Relaxed crystal structures

Li5TiN3 (Imm2), relaxed in r2SCAN:
{"group": "Imm2", "cell": {"a": 3.389, "b": 10.205, "c": 4.894}, "sites": [["Ti", "2a", 0, 0, 0], ["Li", "2a", 0, 0, 0.5024], ["Li", "4d", 0, 0.3426, 0.0294], ["Li", "4d", 0, 0.3106, 0.5205], ["N", "2b", 0.5, 0, 0.2256], ["N", "4d", 0, 0.151, 0.7804]]}

Li5TiN3 (I-4m2), relaxed in r2SCAN:
{"group": "I-4m2", "cell": {"a": 3.468, "c": 14.765}, "sites": [["Ti", "2a", 0, 0, 0], ["Li", "2b", 0, 0, 0.5], ["Li", "4e", 0, 0, 0.1892], ["Li", "4e", 0, 0, 0.3344], ["N", "4f", 0, 0.5, 0.062], ["N", "2d", 0, 0.5, 0.75]]}

Li6MgTiN4 (P-43m), relaxed in r2SCAN:
{"group": "P-43m", "cell": {"a": 4.828}, "sites": [["Ti", "1a", 0, 0, 0], ["Mg", "1b", 0.5, 0.5, 0.5], ["Li", "3c", 0, 0.5, 0.5], ["Li", "3d", 0.5, 0, 0], ["N", "4e", 0.2354, 0.2354, 0.2354]]}

Li6MgTiN4 (I-4), relaxed in r2SCAN:
{"group": "I-4", "cell": {"a": 4.901, "c": 9.636}, "sites": [["Ti", "2a", 0, 0, 0], ["Mg", "2c", 0, 0.5, 0.25], ["Li", "2b", 0, 0, 0.5], ["Li", "2d", 0, 0.5, 0.75], ["Li", "4e", 0, 0, 0.2653], ["Li", "4f", 0, 0.5, -0.0119], ["N", "8g", 0.2205, 0.2341, 0.1184]]}

Li2TiO3 (Cmc21), relaxed in r2SCAN:
{"group": "Cmc2_1", "cell": {"a": 9.48, "b": 5.564, "c": 5.013}, "sites": [["Li", "8b", 0.1733, 0.3393, 0], ["Ti", "4a", 0, 0.1769, 0.4957], ["O", "8b", 0.1544, 0.3269, 0.3915], ["O", "4a", 0, 0.1442, 0.8709]]}

Li4TiGeO6 (Cm), relaxed in r2SCAN:
{"group": "Cm", "cell": {"a": 5.505, "b": 9.496, "c": 4.958, "beta": 89.71}, "sites": [["Li", "4b", 0.34, 0.1756, 0], ["Li", "4b", 0.6595, 0.1726, 0.4996], ["Ti", "2a", 0.1701, 0, 0.4945], ["Ge", "2a", 0.8141, 0, 0.9927], ["O", "4b", 0.3238, 0.1535, 0.3943], ["O", "4b", 0.6767, 0.1539, 0.8911], ["O", "2a", 0.1276, 0, 0.8766], ["O", "2a", 0.8494, 0, 0.3536]]}

Li4TiSiO6 (Cm), relaxed in r2SCAN:
{"group": "Cm", "cell": {"a": 5.464, "b": 9.377, "c": 4.869, "beta": 89.67}, "sites": [["Li", "4b", 0.34, 0.1782, 0], ["Li", "4b", 0.6538, 0.1687, 0.5023], ["Ti", "2a", 0.157, 0, 0.4957], ["Si", "2a", 0.8114, 0, 0.9956], ["O", "4b", 0.3161, 0.1549, 0.4018], ["O", "4b", 0.6804, 0.1445, 0.8984], ["O", "2a", 0.1042, 0, 0.8835], ["O", "2a", 0.8402, 0, 0.337]]}

Li3TiO3F (Pmn21), relaxed in r2SCAN:
{"group": "Pmn2_1", "cell": {"a": 6.292, "b": 5.482, "c": 5.048}, "sites": [["Li", "4b", 0.2348, 0.342, 0.987], ["Li", "2a", 0.5, 0.8038, 0.9914], ["Ti", "2a", 0, 0.8339, 0.9735], ["O", "4b", 0.2329, 0.6772, 0.8684], ["O", "2a", 0, 0.1429, 0.8685], ["F", "2a", 0.5, 0.1728, 0.8574]]}

Li4TiGeO6 (C2/c), relaxed in r2SCAN:
{"group": "C2/c", "cell": {"a": 5.006, "b": 8.667, "c": 9.687, "beta": 99.84}, "sites": [["Li", "8f", 0.2358, 0.0848, 0.0016], ["Li", "4d", 0.25, 0.25, 0.5], ["Li", "4e", 0, 0.0857, 0.25], ["Ti", "4e", 0, 0.4192, 0.25], ["Ge", "4e", 0, 0.7516, 0.25], ["O", "8f", 0.1501, 0.2627, 0.1386], ["O", "8f", 0.1025, 0.5895, 0.1371], ["O", "8f", 0.135, 0.9035, 0.1357]]}

Li2GeO3 (C2/c), relaxed in r2SCAN:
{"group": "C2/c", "cell": {"a": 4.935, "b": 8.558, "c": 9.659, "beta": 99.98}, "sites": [["Li", "8f", 0.2403, 0.0796, -0.0005], ["Li", "4d", 0.25, 0.25, 0.5], ["Li", "4e", 0, 0.085, 0.25], ["Ge", "4e", 0, 0.418, 0.25], ["Ge", "4e", 0, 0.7506, 0.25], ["O", "8f", 0.1435, 0.2654, 0.1395], ["O", "8f", 0.1018, 0.5841, 0.139], ["O", "8f", 0.1417, 0.9039, 0.1372]]}

Li4TiGeO6 (C2/m), relaxed in r2SCAN:
{"group": "C2/m", "cell": {"a": 5.002, "b": 8.639, "c": 10.116, "beta": 109.59}, "sites": [["Ti", "4g", 0, 0.1676, 0], ["Ge", "4h", 0, 0.1674, 0.5], ["Li", "2b", 0, 0.5, 0], ["Li", "2d", 0, 0.5, 0.5], ["Li", "4i", 0.0009, 0, 0.2506], ["Li", "8j", 0.0009, 0.3398, 0.2507], ["O", "4i", 0.2237, 0, 0.1167], ["O", "8j", 0.254, 0.3232, 0.1143], ["O", "4i", 0.2116, 0, 0.6116], ["O", "8j", 0.2566, 0.3187, 0.6104]]}
